Relaxed structures: Sr4RuFe3O12

One point defect at a time was put into Sr4RuFe3O12: O vacancy (site 4 of 4); Sr vacancy; B interstitial. The perfect cell has 40 atoms. Its lattice was held, and the atoms relaxed.

Sr4RuFe3O12 (P4/mmm), spin-polarized, relaxed in PBEsol (doubtful):
{"group": "P4/mmm", "cell": {"a": 5.438, "c": 7.646}, "sites": [["Fe", "1a", 0, 0, 0], ["Fe", "1b", 0, 0, 0.5], ["Fe", "1c", 0.5, 0.5, 0], ["O", "2g", 0, 0, 0.2448], ["O", "2h", 0.5, 0.5, 0.2475], ["O", "4j", 0.2484, 0.2484, 0], ["O", "4k", 0.2501, 0.2501, 0.5], ["Ru", "1d", 0.5, 0.5, 0.5], ["Sr", "4i", 0, 0.5, 0.2411]]}

A neutral O vacancy (site 4 of 4) in Sr4RuFe3O12 (P4/mmm), 40-atom cell, spin-polarized, relaxed in r2SCAN:
{"group": "Imm2", "cell": {"a": 7.764, "b": 15.494, "c": 7.764}, "sites": [["Fe", "2a", 0, 0, 0.9969], ["Fe", "2b", 0, 0.5, 0.9914], ["Fe", "4d", 0, 0.2514, 0.4983], ["Fe", "4d", 0, 0.2517, 0.0033], ["O", "2a", 0, 0, 0.2506], ["O", "2a", 0, 0, 0.7501], ["O", "2b", 0, 0.5, 0.7462], ["O", "4c", 0.2441, 0.5, 0.0126], ["O", "4c", 0.2454, 0.5, 0.485], ["O", "4d", 0, 0.1253, 0.9968], ["O", "4d", 0, 0.1257, 0.5044], ["O", "4d", 0, 0.2466, 0.2465], ["O", "4d", 0, 0.2583, 0.7548], ["O", "4d", 0, 0.377, 0.4777], ["O", "4d", 0, 0.3801, 0.0211], ["O", "8e", 0.246, 0.2503, 0.0008], ["Ru", "2a", 0, 0, 0.5036], ["Ru", "2b", 0, 0.5, 0.5052], ["Sr", "8e", 0.2388, 0.1331, 0.7504], ["Sr", "8e", 0.2436, 0.1284, 0.2504]]}

A neutral O vacancy (site 4 of 4) in Sr4RuFe3O12 (P4/mmm), 40-atom cell, spin-polarized, relaxed in PBEsol (doubtful):
{"group": "Imm2", "cell": {"a": 7.691, "b": 15.292, "c": 7.691}, "sites": [["Fe", "2a", 0, 0, 0.9979], ["Fe", "2b", 0, 0.5, 0.9978], ["Fe", "4d", 0, 0.2506, 0.0035], ["Fe", "4d", 0, 0.253, 0.4993], ["O", "2a", 0, 0, 0.2464], ["O", "2a", 0, 0, 0.7513], ["O", "2b", 0, 0.5, 0.7538], ["O", "4c", 0.2421, 0.5, 0.0171], ["O", "4c", 0.2452, 0.5, 0.4755], ["O", "4d", 0, 0.1267, 0.9969], ["O", "4d", 0, 0.1284, 0.5025], ["O", "4d", 0, 0.2464, 0.2481], ["O", "4d", 0, 0.2589, 0.7521], ["O", "4d", 0, 0.3764, 0.4723], ["O", "4d", 0, 0.3784, 0.0212], ["O", "8e", 0.2482, 0.2491, 0.0009], ["Ru", "2a", 0, 0, 0.5034], ["Ru", "2b", 0, 0.5, 0.5047], ["Sr", "8e", 0.2409, 0.1323, 0.749], ["Sr", "8e", 0.2441, 0.1296, 0.255]]}

A neutral Sr vacancy in Sr4RuFe3O12 (P4/mmm), 40-atom cell, spin-polarized, relaxed in r2SCAN:
{"group": "Fmm2", "cell": {"a": 10.981, "b": 10.981, "c": 15.494}, "sites": [["Fe", "8c", 0, 0.2426, 0.7501], ["Fe", "8d", 0.2491, 0, 0.7514], ["Fe", "8d", 0.2499, 0, 0.0034], ["O", "8c", 0, 0.241, 0.1266], ["O", "8c", 0, 0.2494, 0.3722], ["O", "8d", 0.243, 0, 0.1207], ["O", "8d", 0.2492, 0, 0.377], ["O", "16e", 0.1232, 0.1257, 0.9977], ["O", "16e", 0.1279, 0.1299, 0.4963], ["O", "16e", 0.1283, 0.1218, 0.2497], ["O", "16e", 0.1304, 0.1258, 0.7527], ["Ru", "8c", 0, 0.2457, 0.5029], ["Sr", "4a", 0, 0, 0.1287], ["Sr", "4a", 0, 0, 0.3722], ["Sr", "4a", 0, 0, 0.8711], ["Sr", "8b", 0.25, 0.25, 0.1293], ["Sr", "8b", 0.25, 0.25, 0.3729]]}

A neutral Sr vacancy in Sr4RuFe3O12 (P4/mmm), 40-atom cell, spin-polarized, relaxed in PBEsol (doubtful):
{"group": "Fmm2", "cell": {"a": 10.877, "b": 10.877, "c": 15.292}, "sites": [["Fe", "8c", 0, 0.2449, 0.7488], ["Fe", "8d", 0.2455, 0, 0.5028], ["Fe", "8d", 0.2473, 0, 0.7491], ["O", "8c", 0, 0.2464, 0.3737], ["O", "8c", 0, 0.2472, 0.1269], ["O", "8d", 0.2452, 0, 0.1254], ["O", "8d", 0.2489, 0, 0.3738], ["O", "16e", 0.122, 0.1244, 0.999], ["O", "16e", 0.1254, 0.1245, 0.2491], ["O", "16e", 0.1281, 0.1276, 0.7532], ["O", "16e", 0.1297, 0.129, 0.4971], ["Ru", "8c", 0, 0.2455, 0.503], ["Sr", "4a", 0, 0, 0.1282], ["Sr", "4a", 0, 0, 0.3678], ["Sr", "4a", 0, 0, 0.8699], ["Sr", "8b", 0.25, 0.25, 0.1309], ["Sr", "8b", 0.25, 0.25, 0.3713]]}

A neutral B interstitial in Sr4RuFe3O12 (P4/mmm), 40-atom cell, spin-polarized, relaxed in r2SCAN:
{"group": "Fmmm", "cell": {"a": 10.981, "b": 10.981, "c": 15.494}, "sites": [["B", "4a", 0, 0, 0], ["Fe", "8c", 0, 0.25, 0.25], ["Fe", "8d", 0.25, 0, 0.25], ["Fe", "8g", 0.2452, 0, 0.5], ["O", "16m", 0, 0.2439, 0.1248], ["O", "16n", 0.2446, 0, 0.1281], ["O", "16o", 0.0998, 0.0989, 0], ["O", "16o", 0.1288, 0.1294, 0.5], ["O", "32p", 0.1286, 0.1232, 0.2551], ["Ru", "8h", 0, 0.2488, 0], ["Sr", "8i", 0, 0, 0.1583], ["Sr", "8i", 0, 0, 0.3766], ["Sr", "16j", 0.25, 0.25, 0.1326]]}

A neutral B interstitial in Sr4RuFe3O12 (P4/mmm), 40-atom cell, spin-polarized, relaxed in PBEsol:
{"group": "Fmmm", "cell": {"a": 10.877, "b": 10.877, "c": 15.292}, "sites": [["B", "4a", 0, 0, 0], ["Fe", "8c", 0, 0.25, 0.25], ["Fe", "8d", 0.25, 0, 0.25], ["Fe", "8g", 0.2454, 0, 0.5], ["O", "16m", 0, 0.2416, 0.1272], ["O", "16n", 0.2452, 0, 0.1246], ["O", "16o", 0.1003, 0.0994, 0], ["O", "16o", 0.1362, 0.1304, 0.5], ["O", "32p", 0.1263, 0.1253, 0.256], ["Ru", "8h", 0, 0.2476, 0.5], ["Sr", "8i", 0, 0, 0.1582], ["Sr", "8i", 0, 0, 0.3755], ["Sr", "16j", 0.25, 0.25, 0.1321]]}
